Relaxed structures: InP/In0.875Ga0.125As0.3125P0.6875 on InP(001)

Each layer is strained to the substrate's lattice, and an alloy is one quasirandom cell.

A superlattice of the two layers (As9Ga2In46P39), relaxed in r2SCAN:
96
Lattice="8.3226 0 0 0 8.3226 0 0 0 35.3464" pbc="T T T"
In 4.169 0.002 0.793
In 4.18 4.16 0.801
In 8.304 4.196 0.767
In 8.315 8.286 0.758
P 2.072 4.164 2.229
P 2.071 8.317 2.232
P 6.251 4.166 2.267
P 6.251 8.315 2.251
In 2.07 2.08 3.695
In 6.252 2.075 3.713
In 2.079 6.24 3.706
In 6.242 6.246 3.727
P 0.004 2.079 5.18
P 4.156 2.079 5.159
P 0.005 6.242 5.18
P 4.155 6.242 5.176
In 0.002 -0.001 6.644
In 4.158 0.004 6.634
In 0.001 4.16 6.641
In 4.159 4.156 6.632
P 2.083 0 8.103
P 6.239 0 8.101
P 2.083 4.159 8.101
P 6.239 4.159 8.099
In 2.082 2.08 9.564
In 6.24 2.081 9.566
In 2.082 6.241 9.562
In 6.239 6.24 9.564
P 0.002 2.08 11.026
P 4.159 2.081 11.031
P 0.001 6.241 11.025
P 4.159 6.241 11.029
In 0.002 0 12.489
In 0.007 4.16 12.488
In 4.154 4.161 12.494
In 4.158 8.321 12.492
P 6.242 0 13.948
P 6.244 4.16 13.941
P 2.079 0 13.96
P 2.078 4.161 13.969
In 2.081 2.075 15.432
In 6.241 2.084 15.406
In 2.075 6.246 15.432
In 6.247 6.237 15.402
P 4.174 2.084 16.884
P 8.31 2.075 16.882
P 4.175 6.238 16.871
P 8.308 6.247 16.89
In 4.176 4.168 18.347
In 8.306 4.157 18.341
In 4.209 8.315 18.332
In 8.277 0.005 18.362
P 2.076 4.17 19.778
P 6.244 4.158 19.831
P 6.227 0.004 19.877
As 2.097 8.319 19.854
In 6.215 2.102 21.336
In 2.103 2.16 21.307
In 2.063 6.168 21.33
In 6.26 6.222 21.32
As 0.02 2.09 22.845
P 0.003 6.221 22.795
As 4.134 2.204 22.939
As 4.159 6.13 22.882
In 0.017 4.22 24.345
In 0.074 8.253 24.302
In 4.094 8.303 24.33
Ga 4.142 4.198 24.389
P 6.146 4.175 25.678
As 6.252 0.001 25.769
P 2.172 4.268 25.773
P 2.079 8.211 25.869
In 2.1 2.103 27.184
In 6.223 2.158 27.213
Ga 2.106 6.215 27.189
In 6.221 6.179 27.222
P 0.11 6.198 28.531
P 0.006 2.119 28.626
P 4.054 6.221 28.582
P 4.155 2.101 28.681
In 8.312 8.296 29.994
In 0.036 4.185 30.097
In 4.127 4.194 30.126
In 4.176 8.29 30.062
P 6.254 4.194 31.536
P 6.266 8.288 31.513
P 2.07 4.178 31.612
As 2.06 8.311 31.577
In 6.249 2.075 32.958
In 6.289 6.245 33.046
In 2.075 2.116 33.074
In 2.033 6.212 33.121
As 4.195 2.084 34.574
As 8.29 2.084 34.585
As 4.182 6.239 34.588
P 8.3 6.237 34.603
